Relaxed surfaces of SnAl4O8 (C2/m)

Miller indices refer to the conventional cell with roughly a = 18.4 Å, b = 3.0 Å, c = 9.7 Å, beta = 93.9°. A slab's termination, or an adsorbate's site, needn't be the most stable one. Unless it was free, the lattice is the bulk crystal's, which may come from another functional.

A (20-1) slab (32 Al, 64 O and 8 Sn atoms), relaxed in r2SCAN with the first 52 atoms held:
104
Lattice="6.0009 0 0 1.5002 13.0451 0 0 0 27.4653" pbc="T T F"
O 1.5 4.691 9.201
O 4.501 4.691 9.201
Al 3 7.574 9.739
Al 6.001 7.574 9.739
O 1.5 1.712 9.847
O 4.501 1.712 9.847
Al 1.5 10.44 10.097
Al 4.501 10.44 10.097
O 3 11.661 10.066
O 6.001 11.661 10.066
O 3 9.224 10.225
O 6.001 9.224 10.225
Al 3 1.994 10.678
Al 6.001 1.994 10.678
Al 1.5 4.789 11.038
Al 4.501 4.789 11.038
O 3 6.229 10.973
O 6.001 6.229 10.973
O 3 3.677 11.232
O 6.001 3.677 11.232
O 3 0.756 12.029
O 6.001 0.756 12.029
Sn 3 12.221 11.965
Sn 6.001 12.221 11.965
O 1.5 10.937 12.128
O 4.501 10.937 12.128
O 1.5 8.116 12.849
O 4.501 8.116 12.849
O 1.5 5.253 12.948
O 4.501 5.253 12.948
Sn 3 6.833 13.012
Sn 6.001 6.833 13.012
O 1.5 2.331 13.745
O 4.501 2.331 13.745
Al 3 1.219 13.939
Al 6.001 1.219 13.939
O 3 12.825 14.004
O 6.001 12.825 14.004
Al 1.5 4.014 14.299
Al 4.501 4.014 14.299
O 3 9.829 14.752
O 6.001 9.829 14.752
O 3 7.393 14.91
O 6.001 7.393 14.91
Al 1.5 8.614 14.88
Al 4.501 8.614 14.88
O 3 4.296 15.13
O 6.001 4.296 15.13
Al 3 11.479 15.238
Al 6.001 11.479 15.238
O 3 1.318 15.776
O 6.001 1.318 15.776
O 1.5 0.573 4.979
O 4.5 0.57 4.976
Sn 1.5 12.64 5.79
Sn 4.5 12.641 5.79
O 3 11.206 6.047
O 6.001 11.206 6.048
O 3 8.274 6.734
O 6.001 8.274 6.734
O 3.001 5.882 7.072
O 6.001 5.882 7.072
Al 1.5 7.118 7.088
Al 4.501 7.118 7.087
Al 3 9.963 7.324
Al 6.001 9.963 7.324
O 3.001 0.526 7.585
O 6 0.527 7.585
O 3 2.865 7.779
O 6.001 2.865 7.778
Al 1.5 1.662 7.947
Al 4.5 1.662 7.948
Al 3 4.548 8.232
Al 6.001 4.548 8.232
O 1.5 10.239 8.191
O 4.5 10.239 8.191
O 1.5 7.334 8.875
O 4.501 7.334 8.875
O 1.5 11.719 16.102
O 4.501 11.719 16.102
Al 1.5 1.461 16.745
Al 4.501 1.461 16.745
O 1.501 8.815 16.786
O 4.501 8.815 16.786
Al 3.001 4.346 17.029
Al 6.001 4.348 17.028
O 1.501 3.144 17.2
O 4.501 3.144 17.2
O 1.499 5.483 17.387
O 4.501 5.483 17.387
Al 3 9.092 17.653
Al 6.001 9.092 17.653
O 1.5 0.127 17.905
O 4.5 0.127 17.905
Al 1.5 11.936 17.889
Al 4.5 11.937 17.889
O 3 10.78 18.243
O 6.001 10.78 18.243
O 3 7.849 18.93
O 6.001 7.848 18.928
Sn 1.5 6.412 19.182
Sn 4.5 6.412 19.183
O 3 5.43 19.988
O 6.001 5.435 19.995

A (20-1) slab with H2O added as an adsorbate (32 Al, 2 H, 65 O and 8 Sn atoms), relaxed in r2SCAN with the first 32 atoms held:
107
Lattice="6.0009 0 0 1.5002 13.0451 0 0 0 27.4653" pbc="T T F"
O 1.5 0.573 4.976
O 4.5 0.57 4.973
Sn 1.5 12.64 5.788
Sn 4.5 12.641 5.787
O 3 11.206 6.045
O 6.001 11.206 6.046
O 3 8.274 6.731
O 6.001 8.274 6.732
O 3.001 5.882 7.07
O 6.001 5.882 7.07
Al 1.5 7.118 7.085
Al 4.501 7.118 7.085
Al 3 9.963 7.321
Al 6.001 9.963 7.321
O 3.001 0.526 7.582
O 6 0.527 7.582
O 3 2.865 7.776
O 6.001 2.865 7.776
Al 1.5 1.662 7.945
Al 4.5 1.662 7.945
Al 3 4.548 8.229
Al 6.001 4.548 8.229
O 1.5 10.239 8.189
O 4.5 10.239 8.189
O 1.5 7.334 8.872
O 4.501 7.334 8.872
O 1.5 4.691 9.198
O 4.501 4.691 9.198
Al 3 7.574 9.737
Al 6.001 7.574 9.737
O 1.5 1.712 9.845
O 4.501 1.712 9.845
O 3.001 11.678 10.02
O 6 11.678 10.019
Al 1.5 10.418 10.073
Al 4.5 10.419 10.072
O 3.001 9.22 10.25
O 6 9.22 10.25
Al 3 2.016 10.697
Al 6.001 2.016 10.697
Al 1.5 4.798 11.029
Al 4.501 4.799 11.029
O 3.001 6.217 10.981
O 6 6.217 10.981
O 3.001 3.682 11.24
O 6.001 3.683 11.239
Sn 2.999 12.226 11.923
Sn 6.002 12.226 11.923
O 3.001 0.772 12.014
O 6.001 0.77 12.007
O 1.5 10.944 12.087
O 4.501 10.948 12.093
O 1.501 8.095 12.844
O 4.501 8.097 12.853
O 1.5 5.229 12.977
O 4.501 5.231 12.978
Sn 3 6.823 13.013
Sn 6.002 6.824 13.013
O 1.498 2.344 13.755
O 4.504 2.344 13.755
Al 3.001 1.209 13.938
Al 6.001 1.199 13.947
O 2.987 12.825 13.955
O 6.015 12.826 13.955
Al 1.5 4.01 14.332
Al 4.502 4.011 14.332
O 2.992 9.777 14.66
O 6.01 9.777 14.658
O 2.999 7.333 14.925
O 6.003 7.333 14.925
Al 1.5 8.594 14.882
Al 4.501 8.599 14.874
Al 2.981 11.426 15.144
Al 6.021 11.426 15.143
O 3.001 4.305 15.218
O 6.001 4.306 15.219
O 3 1.308 15.755
O 6.001 1.299 15.776
O 4.501 11.669 15.985
O 1.5 11.674 16.069
Al 1.508 1.429 16.728
Al 4.493 1.429 16.727
O 4.501 8.773 16.744
O 1.5 8.786 16.758
Al 3.001 4.303 17.094
Al 6.001 4.302 17.094
O 1.501 3.09 17.253
O 4.501 3.09 17.253
O 1.501 5.42 17.514
O 4.501 5.419 17.516
Al 3.006 9.044 17.621
Al 5.995 9.043 17.622
Al 4.501 11.873 17.774
O 1.554 0.089 17.86
O 4.448 0.09 17.859
Al 1.501 11.866 17.937
O 3.034 10.727 18.166
O 5.967 10.726 18.166
O 3.002 7.832 18.921
O 6 7.832 18.923
Sn 1.501 6.416 19.268
Sn 4.501 6.414 19.27
O 1.495 12.393 19.857
H 2.276 12.967 19.891
H 6.737 12.997 19.862
O 2.999 5.506 20.16
O 6.002 5.502 20.156

A (20-1) slab with H2O added as an adsorbate (32 Al, 2 H, 65 O and 8 Sn atoms), relaxed in r2SCAN with the first 32 atoms held:
107
Lattice="6.0009 0 0 1.5002 13.0451 0 0 0 27.4653" pbc="T T F"
O 1.5 0.573 4.976
O 4.5 0.57 4.973
Sn 1.5 12.64 5.788
Sn 4.5 12.641 5.787
O 3 11.206 6.045
O 6.001 11.206 6.046
O 3 8.274 6.731
O 6.001 8.274 6.732
O 3.001 5.882 7.07
O 6.001 5.882 7.07
Al 1.5 7.118 7.085
Al 4.501 7.118 7.085
Al 3 9.963 7.321
Al 6.001 9.963 7.321
O 3.001 0.526 7.582
O 6 0.527 7.582
O 3 2.865 7.776
O 6.001 2.865 7.776
Al 1.5 1.662 7.945
Al 4.5 1.662 7.945
Al 3 4.548 8.229
Al 6.001 4.548 8.229
O 1.5 10.239 8.189
O 4.5 10.239 8.189
O 1.5 7.334 8.872
O 4.501 7.334 8.872
O 1.5 4.691 9.198
O 4.501 4.691 9.198
Al 3 7.574 9.737
Al 6.001 7.574 9.737
O 1.5 1.712 9.845
O 4.501 1.712 9.845
O 3.001 11.68 10.015
O 6 11.68 10.013
Al 1.5 10.419 10.072
Al 4.501 10.42 10.071
O 3.001 9.222 10.25
O 6.001 9.222 10.249
Al 3 2.022 10.695
Al 6.001 2.019 10.695
Al 1.499 4.797 11.03
Al 4.502 4.797 11.03
O 3 6.213 10.98
O 6.001 6.214 10.979
O 3 3.685 11.238
O 6.001 3.683 11.237
Sn 3 12.243 11.915
Sn 6.001 12.247 11.911
O 3 0.784 12.013
O 6.001 0.781 12.011
O 1.498 10.963 12.088
O 4.502 10.965 12.091
O 1.501 8.083 12.836
O 4.5 8.083 12.837
O 1.493 5.222 12.984
O 4.508 5.222 12.983
Sn 3 6.804 13.011
Sn 6.001 6.811 13.017
O 1.495 2.346 13.776
O 4.506 2.347 13.774
O 2.999 12.837 13.95
O 6.003 12.837 13.949
Al 3.001 1.219 13.956
Al 6.001 1.211 13.962
Al 1.482 4.015 14.361
Al 4.518 4.015 14.361
O 3.001 9.781 14.599
O 6.001 9.776 14.633
Al 1.509 8.6 14.839
Al 4.492 8.599 14.839
O 3 7.339 14.912
O 6.002 7.347 14.921
Al 3.001 11.42 15.098
Al 6.001 11.425 15.103
O 3.001 4.3 15.203
O 6 4.302 15.272
O 3.002 1.292 15.787
O 5.999 1.297 15.796
O 1.502 11.653 15.991
O 4.499 11.652 15.992
O 1.527 8.808 16.716
O 4.475 8.807 16.716
Al 1.504 1.443 16.753
Al 4.497 1.439 16.758
Al 3.001 4.336 17.056
Al 6 4.311 17.239
O 1.521 3.104 17.279
O 4.479 3.099 17.286
O 1.581 5.497 17.437
O 4.418 5.495 17.432
Al 6.001 9.014 17.536
Al 3.001 9.03 17.629
Al 1.502 11.861 17.787
Al 4.499 11.86 17.789
O 4.501 0.044 17.856
O 1.5 0.056 17.852
O 3 10.722 18.186
O 6.001 10.691 18.159
O 6.002 7.648 18.679
O 3.003 7.811 18.942
O 5.995 4.63 19.183
Sn 1.505 6.376 19.241
Sn 4.501 6.373 19.237
H 5.98 3.931 19.843
O 3.003 5.472 20.189
O 6.01 6.598 20.84
H 6.014 5.917 21.523

A (20-1) slab with H2O added as an adsorbate (32 Al, 2 H, 65 O and 8 Sn atoms), relaxed in r2SCAN with the first 32 atoms held:
107
Lattice="6.0009 0 0 1.5002 13.0451 0 0 0 27.4653" pbc="T T F"
O 1.5 0.573 4.976
O 4.5 0.57 4.973
Sn 1.5 12.64 5.788
Sn 4.5 12.641 5.787
O 3 11.206 6.045
O 6.001 11.206 6.046
O 3 8.274 6.731
O 6.001 8.274 6.732
O 3.001 5.882 7.07
O 6.001 5.882 7.07
Al 1.5 7.118 7.085
Al 4.501 7.118 7.085
Al 3 9.963 7.321
Al 6.001 9.963 7.321
O 3.001 0.526 7.582
O 6 0.527 7.582
O 3 2.865 7.776
O 6.001 2.865 7.776
Al 1.5 1.662 7.945
Al 4.5 1.662 7.945
Al 3 4.548 8.229
Al 6.001 4.548 8.229
O 1.5 10.239 8.189
O 4.5 10.239 8.189
O 1.5 7.334 8.872
O 4.501 7.334 8.872
O 1.5 4.691 9.198
O 4.501 4.691 9.198
Al 3 7.574 9.737
Al 6.001 7.574 9.737
O 1.5 1.712 9.845
O 4.501 1.712 9.845
O 3.001 11.678 10.02
O 6 11.678 10.02
Al 1.5 10.418 10.073
Al 4.501 10.419 10.072
O 6 9.22 10.25
O 3.001 9.22 10.25
Al 3 2.015 10.697
Al 6.001 2.016 10.697
Al 1.5 4.798 11.029
Al 4.501 4.799 11.029
O 3.001 6.218 10.982
O 6 6.218 10.982
O 3.001 3.682 11.24
O 6.001 3.683 11.239
Sn 2.999 12.227 11.924
Sn 6.002 12.227 11.924
O 3.001 0.772 12.014
O 6.001 0.77 12.007
O 1.5 10.945 12.087
O 4.501 10.949 12.093
O 1.5 8.094 12.846
O 4.501 8.097 12.855
O 1.5 5.228 12.977
O 4.501 5.23 12.977
Sn 3 6.822 13.016
Sn 6.001 6.823 13.015
O 1.498 2.343 13.754
O 4.504 2.344 13.753
Al 3.001 1.208 13.937
Al 6.001 1.199 13.946
O 2.987 12.826 13.955
O 6.015 12.826 13.954
Al 1.5 4.01 14.33
Al 4.501 4.01 14.33
O 2.992 9.778 14.658
O 6.009 9.778 14.658
O 2.999 7.333 14.927
O 6.003 7.333 14.927
Al 1.5 8.595 14.881
Al 4.501 8.6 14.873
Al 2.981 11.426 15.144
Al 6.02 11.426 15.143
O 3.001 4.306 15.217
O 6.001 4.306 15.218
O 3.001 1.309 15.755
O 6.001 1.3 15.775
O 4.501 11.669 15.983
O 1.5 11.674 16.067
Al 1.508 1.429 16.727
Al 4.494 1.429 16.727
O 4.501 8.774 16.744
O 1.5 8.784 16.758
Al 3.001 4.304 17.091
Al 6.001 4.303 17.09
O 1.501 3.092 17.251
O 4.501 3.092 17.251
O 1.5 5.422 17.511
O 4.501 5.421 17.512
Al 3.006 9.044 17.621
Al 5.995 9.043 17.622
Al 4.5 11.874 17.772
O 1.55 0.09 17.858
O 4.452 0.089 17.856
Al 1.499 11.872 17.934
O 3.032 10.728 18.164
O 5.969 10.727 18.165
O 3.002 7.83 18.921
O 6 7.829 18.921
Sn 1.5 6.414 19.266
Sn 4.501 6.411 19.269
O 1.506 12.363 19.879
H 2.271 12.952 19.942
H 6.736 12.943 19.96
O 2.999 5.503 20.158
O 6.002 5.502 20.157

A (20-1) slab with H2O added as an adsorbate (32 Al, 2 H, 65 O and 8 Sn atoms), relaxed in r2SCAN with the first 32 atoms held:
107
Lattice="6.0009 0 0 1.5002 13.0451 0 0 0 27.4653" pbc="T T F"
O 1.5 0.573 4.976
O 4.5 0.57 4.973
Sn 1.5 12.64 5.788
Sn 4.5 12.641 5.787
O 3 11.206 6.045
O 6.001 11.206 6.046
O 3 8.274 6.731
O 6.001 8.274 6.732
O 3.001 5.882 7.07
O 6.001 5.882 7.07
Al 1.5 7.118 7.085
Al 4.501 7.118 7.085
Al 3 9.963 7.321
Al 6.001 9.963 7.321
O 3.001 0.526 7.582
O 6 0.527 7.582
O 3 2.865 7.776
O 6.001 2.865 7.776
Al 1.5 1.662 7.945
Al 4.5 1.662 7.945
Al 3 4.548 8.229
Al 6.001 4.548 8.229
O 1.5 10.239 8.189
O 4.5 10.239 8.189
O 1.5 7.334 8.872
O 4.501 7.334 8.872
O 1.5 4.691 9.198
O 4.501 4.691 9.198
Al 3 7.574 9.737
Al 6.001 7.574 9.737
O 1.5 1.712 9.845
O 4.501 1.712 9.845
O 3.001 11.682 10.004
O 6 11.682 10.003
Al 1.5 10.418 10.069
Al 4.5 10.419 10.068
O 3.001 9.222 10.247
O 6.001 9.222 10.249
Al 3 2.031 10.688
Al 6.001 2.029 10.689
Al 1.5 4.801 11.035
Al 4.501 4.802 11.034
O 3 6.216 10.988
O 6.002 6.217 10.984
O 3 3.689 11.238
O 6.001 3.689 11.236
Sn 2.999 12.245 11.9
Sn 6.001 12.246 11.899
O 2.999 0.793 12.002
O 6.001 0.792 12.002
O 1.5 10.963 12.073
O 4.5 10.966 12.078
O 1.507 8.078 12.852
O 4.498 8.077 12.853
O 1.492 5.22 13.006
O 4.508 5.223 12.997
Sn 3.002 6.793 13.034
Sn 6.003 6.807 13.024
O 1.496 2.368 13.78
O 4.499 2.369 13.775
Al 2.997 1.23 13.915
Al 5.998 1.227 13.928
O 2.996 12.835 13.923
O 6.006 12.835 13.922
Al 1.48 4.027 14.418
Al 4.516 4.032 14.399
O 3.003 9.777 14.619
O 6.005 9.777 14.614
Al 1.503 8.6 14.844
Al 4.504 8.6 14.845
O 3.003 7.342 14.936
O 6.004 7.344 14.929
Al 3.003 11.427 15.084
Al 6.003 11.426 15.081
O 3.004 4.37 15.245
O 5.991 4.318 15.315
O 2.998 1.242 15.728
O 5.995 1.276 15.754
O 4.504 11.649 15.977
O 1.501 11.658 15.976
Al 1.508 1.411 16.686
Al 4.484 1.403 16.684
O 1.506 8.81 16.724
O 4.507 8.808 16.726
O 1.555 3.075 17.136
Al 2.995 4.297 17.113
O 4.431 3.052 17.205
Al 6.004 4.18 17.336
Al 3.006 9.079 17.584
Al 6.007 9.07 17.587
O 1.513 5.364 17.701
O 4.482 5.374 17.67
O 1.502 0.073 17.825
O 4.5 0.072 17.834
Al 1.503 11.892 17.773
Al 4.502 11.888 17.774
O 6.005 10.748 18.159
O 3.003 10.754 18.157
O 3.012 7.901 18.908
O 6.015 7.868 18.895
O 5.984 3.529 19.237
Sn 1.531 6.511 19.344
Sn 4.505 6.51 19.323
H 5.168 3.044 19.396
H 6.013 4.294 19.907
O 3.025 5.703 20.343
O 6.016 5.755 20.393

A (20-1) slab with NH3 added as an adsorbate (32 Al, 3 H, 1 N, 64 O and 8 Sn atoms), relaxed in r2SCAN with the first 32 atoms held:
108
Lattice="6.0009 0 0 1.5002 13.0451 0 0 0 27.4653" pbc="T T F"
O 1.5 0.573 4.976
O 4.5 0.57 4.973
Sn 1.5 12.64 5.788
Sn 4.5 12.641 5.787
O 3 11.206 6.045
O 6.001 11.206 6.046
O 3 8.274 6.731
O 6.001 8.274 6.732
O 3.001 5.882 7.07
O 6.001 5.882 7.07
Al 1.5 7.118 7.085
Al 4.501 7.118 7.085
Al 3 9.963 7.321
Al 6.001 9.963 7.321
O 3.001 0.526 7.582
O 6 0.527 7.582
O 3 2.865 7.776
O 6.001 2.865 7.776
Al 1.5 1.662 7.945
Al 4.5 1.662 7.945
Al 3 4.548 8.229
Al 6.001 4.548 8.229
O 1.5 10.239 8.189
O 4.5 10.239 8.189
O 1.5 7.334 8.872
O 4.501 7.334 8.872
O 1.5 4.691 9.198
O 4.501 4.691 9.198
Al 3 7.574 9.737
Al 6.001 7.574 9.737
O 1.5 1.712 9.845
O 4.501 1.712 9.845
O 2.999 11.683 10
O 6.002 11.683 10.001
Al 1.5 10.419 10.067
Al 4.501 10.418 10.068
O 3 9.222 10.248
O 6.001 9.223 10.246
Al 3 2.032 10.687
Al 6.001 2.033 10.686
Al 1.501 4.802 11.036
Al 4.5 4.802 11.036
O 3 6.216 10.986
O 6.001 6.214 10.989
O 3 3.69 11.236
O 6.001 3.69 11.238
Sn 3.001 12.248 11.895
Sn 6 12.247 11.896
O 3.001 0.797 12.001
O 6.001 0.797 12.001
O 1.5 10.968 12.075
O 4.5 10.965 12.07
O 1.496 8.077 12.847
O 4.505 8.076 12.847
O 1.507 5.221 13.009
O 4.494 5.221 13.009
Sn 3.001 6.805 13.026
Sn 6.001 6.793 13.032
O 1.5 2.375 13.782
O 4.5 2.375 13.783
Al 3 1.233 13.923
Al 6.001 1.236 13.909
O 3.006 12.839 13.918
O 5.996 12.839 13.918
Al 1.519 4.035 14.425
Al 4.481 4.035 14.426
O 3.001 9.783 14.607
O 6 9.783 14.6
Al 1.498 8.607 14.836
Al 4.503 8.607 14.836
O 6.001 7.348 14.932
O 3.001 7.353 14.928
Al 3 11.43 15.076
Al 6.001 11.428 15.074
O 3 4.315 15.333
O 6.001 4.373 15.267
O 6.001 1.234 15.72
O 3 1.271 15.749
O 1.499 11.652 15.973
O 4.501 11.661 15.971
Al 1.486 1.398 16.674
Al 4.514 1.399 16.672
O 1.494 8.82 16.713
O 4.507 8.821 16.712
Al 6.001 4.289 17.142
O 1.431 3.044 17.186
O 4.57 3.045 17.184
Al 3 4.154 17.407
Al 3.001 9.065 17.568
Al 6.001 9.071 17.588
O 1.5 0.074 17.834
O 4.5 0.076 17.833
O 1.487 5.335 17.751
O 4.515 5.336 17.752
Al 1.5 11.879 17.77
Al 4.5 11.883 17.768
O 3.001 10.746 18.149
O 6 10.752 18.157
O 3.001 7.864 18.861
O 6.002 7.895 18.913
N 2.999 3.391 19.352
Sn 1.495 6.521 19.378
Sn 4.508 6.522 19.379
H 2.174 2.816 19.492
H 3.81 2.797 19.492
H 3.006 4.116 20.084
O 6.002 5.719 20.388
O 3.002 5.869 20.494

A (20-1) slab with NH3 added as an adsorbate (32 Al, 3 H, 1 N, 64 O and 8 Sn atoms), relaxed in r2SCAN with the first 32 atoms held:
108
Lattice="6.0009 0 0 1.5002 13.0451 0 0 0 27.4653" pbc="T T F"
O 1.5 0.573 4.976
O 4.5 0.57 4.973
Sn 1.5 12.64 5.788
Sn 4.5 12.641 5.787
O 3 11.206 6.045
O 6.001 11.206 6.046
O 3 8.274 6.731
O 6.001 8.274 6.732
O 3.001 5.882 7.07
O 6.001 5.882 7.07
Al 1.5 7.118 7.085
Al 4.501 7.118 7.085
Al 3 9.963 7.321
Al 6.001 9.963 7.321
O 3.001 0.526 7.582
O 6 0.527 7.582
O 3 2.865 7.776
O 6.001 2.865 7.776
Al 1.5 1.662 7.945
Al 4.5 1.662 7.945
Al 3 4.548 8.229
Al 6.001 4.548 8.229
O 1.5 10.239 8.189
O 4.5 10.239 8.189
O 1.5 7.334 8.872
O 4.501 7.334 8.872
O 1.5 4.691 9.198
O 4.501 4.691 9.198
Al 3 7.574 9.737
Al 6.001 7.574 9.737
O 1.5 1.712 9.845
O 4.501 1.712 9.845
O 3 11.676 10.019
O 6.002 11.676 10.017
Al 1.5 10.417 10.071
Al 4.501 10.417 10.072
O 3.001 9.22 10.252
O 6.001 9.22 10.251
Al 3 2.017 10.698
Al 6.001 2.019 10.698
Al 1.501 4.802 11.027
Al 4.5 4.802 11.028
O 3.002 6.22 10.979
O 6 6.219 10.982
O 3 3.683 11.238
O 6.001 3.684 11.239
Sn 3.001 12.237 11.918
Sn 6.001 12.238 11.916
O 3.001 0.767 12.007
O 6 0.772 12.011
O 1.5 10.958 12.099
O 4.502 10.956 12.096
O 1.502 8.088 12.856
O 4.507 8.089 12.859
O 1.507 5.229 12.966
O 4.492 5.23 12.973
Sn 3.004 6.816 13.018
Sn 6.004 6.808 13.024
O 1.504 2.32 13.745
O 4.489 2.329 13.753
Al 2.999 1.199 13.962
Al 5.996 1.212 13.959
O 3.005 12.827 13.959
O 6.002 12.829 13.959
Al 1.517 3.992 14.309
Al 4.469 4 14.328
O 3.01 9.772 14.655
O 6.006 9.772 14.67
O 3.005 7.34 14.93
O 6.009 7.34 14.931
Al 1.509 8.588 14.874
Al 4.506 8.587 14.873
O 6.001 4.248 15.141
Al 3.006 11.422 15.117
Al 6.006 11.426 15.119
O 2.983 4.272 15.224
O 3.002 1.309 15.799
O 5.998 1.316 15.795
O 1.507 11.662 16.01
O 4.505 11.657 16.012
Al 1.5 1.47 16.761
Al 4.5 1.479 16.769
O 1.521 8.808 16.763
O 4.507 8.789 16.773
Al 5.995 4.324 16.977
O 4.552 5.518 17.133
Al 2.972 4.366 17.218
O 1.485 3.13 17.288
O 4.51 3.135 17.305
O 1.375 5.525 17.307
Al 3.01 9.054 17.644
Al 6.018 9.069 17.619
Al 1.505 11.905 17.8
Al 4.507 11.904 17.801
O 1.503 0.077 17.858
O 4.504 0.083 17.861
O 3.009 10.74 18.215
O 6.01 10.75 18.198
Sn 4.524 6.366 18.898
O 3.021 7.771 18.921
O 6.019 7.827 18.896
O 3.03 5.04 19.242
Sn 1.481 6.328 19.156
O 5.893 5.403 19.946
N 1.803 6.885 21.385
H 1.814 7.886 21.54
H 0.992 6.47 21.831
H 2.64 6.474 21.78

A (20-1) slab with NH3 added as an adsorbate (32 Al, 3 H, 1 N, 64 O and 8 Sn atoms), relaxed in r2SCAN with the first 32 atoms held:
108
Lattice="6.0009 0 0 1.5002 13.0451 0 0 0 27.4653" pbc="T T F"
O 1.5 0.573 4.976
O 4.5 0.57 4.973
Sn 1.5 12.64 5.788
Sn 4.5 12.641 5.787
O 3 11.206 6.045
O 6.001 11.206 6.046
O 3 8.274 6.731
O 6.001 8.274 6.732
O 3.001 5.882 7.07
O 6.001 5.882 7.07
Al 1.5 7.118 7.085
Al 4.501 7.118 7.085
Al 3 9.963 7.321
Al 6.001 9.963 7.321
O 3.001 0.526 7.582
O 6 0.527 7.582
O 3 2.865 7.776
O 6.001 2.865 7.776
Al 1.5 1.662 7.945
Al 4.5 1.662 7.945
Al 3 4.548 8.229
Al 6.001 4.548 8.229
O 1.5 10.239 8.189
O 4.5 10.239 8.189
O 1.5 7.334 8.872
O 4.501 7.334 8.872
O 1.5 4.691 9.198
O 4.501 4.691 9.198
Al 3 7.574 9.737
Al 6.001 7.574 9.737
O 1.5 1.712 9.845
O 4.501 1.712 9.845
O 3.001 11.678 10.022
O 6 11.678 10.021
Al 1.5 10.418 10.073
Al 4.501 10.419 10.072
O 3.001 9.22 10.25
O 6 9.22 10.25
Al 3 2.014 10.698
Al 6.001 2.015 10.697
Al 1.5 4.797 11.029
Al 4.501 4.798 11.028
O 3.002 6.217 10.981
O 6 6.218 10.982
O 3.001 3.681 11.239
O 6.001 3.682 11.238
Sn 2.999 12.224 11.927
Sn 6.002 12.225 11.926
O 3.001 0.77 12.015
O 6.001 0.769 12.008
O 1.5 10.943 12.088
O 4.501 10.947 12.094
O 1.501 8.094 12.845
O 4.501 8.097 12.856
O 1.5 5.227 12.975
O 4.501 5.229 12.976
Sn 3.001 6.822 13.014
Sn 6.002 6.822 13.013
O 1.499 2.343 13.752
O 4.504 2.344 13.751
Al 3.001 1.207 13.937
Al 6.002 1.198 13.945
O 2.986 12.825 13.957
O 6.016 12.825 13.957
Al 1.5 4.009 14.329
Al 4.502 4.009 14.329
O 2.992 9.778 14.661
O 6.011 9.778 14.659
O 2.999 7.331 14.925
O 6.004 7.331 14.925
Al 1.501 8.595 14.878
Al 4.502 8.6 14.868
O 3.001 4.307 15.217
O 6.001 4.308 15.218
Al 2.978 11.426 15.151
Al 6.024 11.426 15.15
O 3.001 1.311 15.754
O 6.001 1.303 15.771
O 4.502 11.665 15.984
O 1.501 11.669 16.079
Al 1.507 1.427 16.724
Al 4.495 1.427 16.725
O 4.502 8.763 16.739
O 1.501 8.78 16.758
Al 3.001 4.298 17.088
Al 6.001 4.298 17.088
O 1.5 3.092 17.247
O 4.501 3.092 17.247
O 1.501 5.419 17.52
O 4.5 5.419 17.522
Al 3.009 9.047 17.613
Al 5.995 9.047 17.615
O 1.546 0.086 17.846
O 4.457 0.086 17.847
Al 4.501 11.883 17.771
Al 1.498 11.908 17.96
O 3.046 10.721 18.178
O 5.958 10.722 18.177
O 3.002 7.839 18.924
O 6.001 7.839 18.926
Sn 1.501 6.419 19.267
Sn 4.501 6.417 19.27
N 1.514 12.232 19.979
H 0.228 0.158 20.179
O 3 5.529 20.184
O 6.003 5.523 20.177
H 2.223 11.654 20.416
H 6.623 12.009 20.405

A (20-1) slab with NH3 added as an adsorbate (32 Al, 3 H, 1 N, 64 O and 8 Sn atoms), relaxed in r2SCAN with the first 32 atoms held:
108
Lattice="6.0009 0 0 1.5002 13.0451 0 0 0 27.4653" pbc="T T F"
O 1.5 0.573 4.976
O 4.5 0.57 4.973
Sn 1.5 12.64 5.788
Sn 4.5 12.641 5.787
O 3 11.206 6.045
O 6.001 11.206 6.046
O 3 8.274 6.731
O 6.001 8.274 6.732
O 3.001 5.882 7.07
O 6.001 5.882 7.07
Al 1.5 7.118 7.085
Al 4.501 7.118 7.085
Al 3 9.963 7.321
Al 6.001 9.963 7.321
O 3.001 0.526 7.582
O 6 0.527 7.582
O 3 2.865 7.776
O 6.001 2.865 7.776
Al 1.5 1.662 7.945
Al 4.5 1.662 7.945
Al 3 4.548 8.229
Al 6.001 4.548 8.229
O 1.5 10.239 8.189
O 4.5 10.239 8.189
O 1.5 7.334 8.872
O 4.501 7.334 8.872
O 1.5 4.691 9.198
O 4.501 4.691 9.198
Al 3 7.574 9.737
Al 6.001 7.574 9.737
O 1.5 1.712 9.845
O 4.501 1.712 9.845
O 3.001 11.678 10.022
O 6 11.678 10.022
Al 1.5 10.418 10.073
Al 4.5 10.419 10.072
O 3.001 9.22 10.25
O 6 9.22 10.25
Al 3 2.014 10.698
Al 6.001 2.014 10.698
Al 1.5 4.797 11.029
Al 4.501 4.798 11.028
O 3.002 6.217 10.982
O 6 6.218 10.982
O 3.001 3.681 11.239
O 6.001 3.682 11.238
Sn 2.999 12.224 11.928
Sn 6.002 12.224 11.927
O 3.001 0.77 12.015
O 6.001 0.769 12.008
O 1.5 10.942 12.088
O 4.501 10.947 12.094
O 1.501 8.095 12.844
O 4.501 8.098 12.855
O 1.5 5.229 12.976
O 4.501 5.231 12.977
Sn 3 6.823 13.014
Sn 6.002 6.824 13.013
O 1.498 2.345 13.752
O 4.503 2.345 13.751
Al 3.001 1.209 13.938
Al 6.001 1.199 13.945
O 2.986 12.826 13.958
O 6.016 12.826 13.957
Al 1.5 4.01 14.329
Al 4.501 4.01 14.329
O 2.991 9.78 14.661
O 6.01 9.78 14.659
O 2.998 7.334 14.925
O 6.004 7.333 14.924
Al 1.5 8.597 14.878
Al 4.501 8.602 14.868
O 3.001 4.309 15.217
O 6.001 4.309 15.218
Al 2.977 11.428 15.153
Al 6.023 11.428 15.152
O 3.001 1.313 15.754
O 6.001 1.305 15.772
O 4.5 11.667 15.985
O 1.5 11.671 16.081
Al 1.507 1.429 16.725
Al 4.495 1.429 16.727
O 4.501 8.766 16.739
O 1.5 8.783 16.758
Al 3.001 4.301 17.089
Al 6.001 4.3 17.089
O 1.501 3.094 17.248
O 4.501 3.094 17.247
O 1.5 5.421 17.519
O 4.5 5.421 17.522
Al 3.008 9.049 17.613
Al 5.994 9.05 17.616
O 1.546 0.089 17.847
O 4.456 0.088 17.848
Al 4.5 11.884 17.772
Al 1.496 11.908 17.962
O 3.044 10.723 18.178
O 5.957 10.724 18.179
O 3.002 7.842 18.925
O 6 7.841 18.926
Sn 1.5 6.421 19.266
Sn 4.501 6.42 19.27
N 1.518 12.23 19.982
H 0.438 0.087 20.179
O 2.999 5.529 20.18
O 6.002 5.525 20.176
H 2.072 11.516 20.441
H 6.591 12.22 20.388
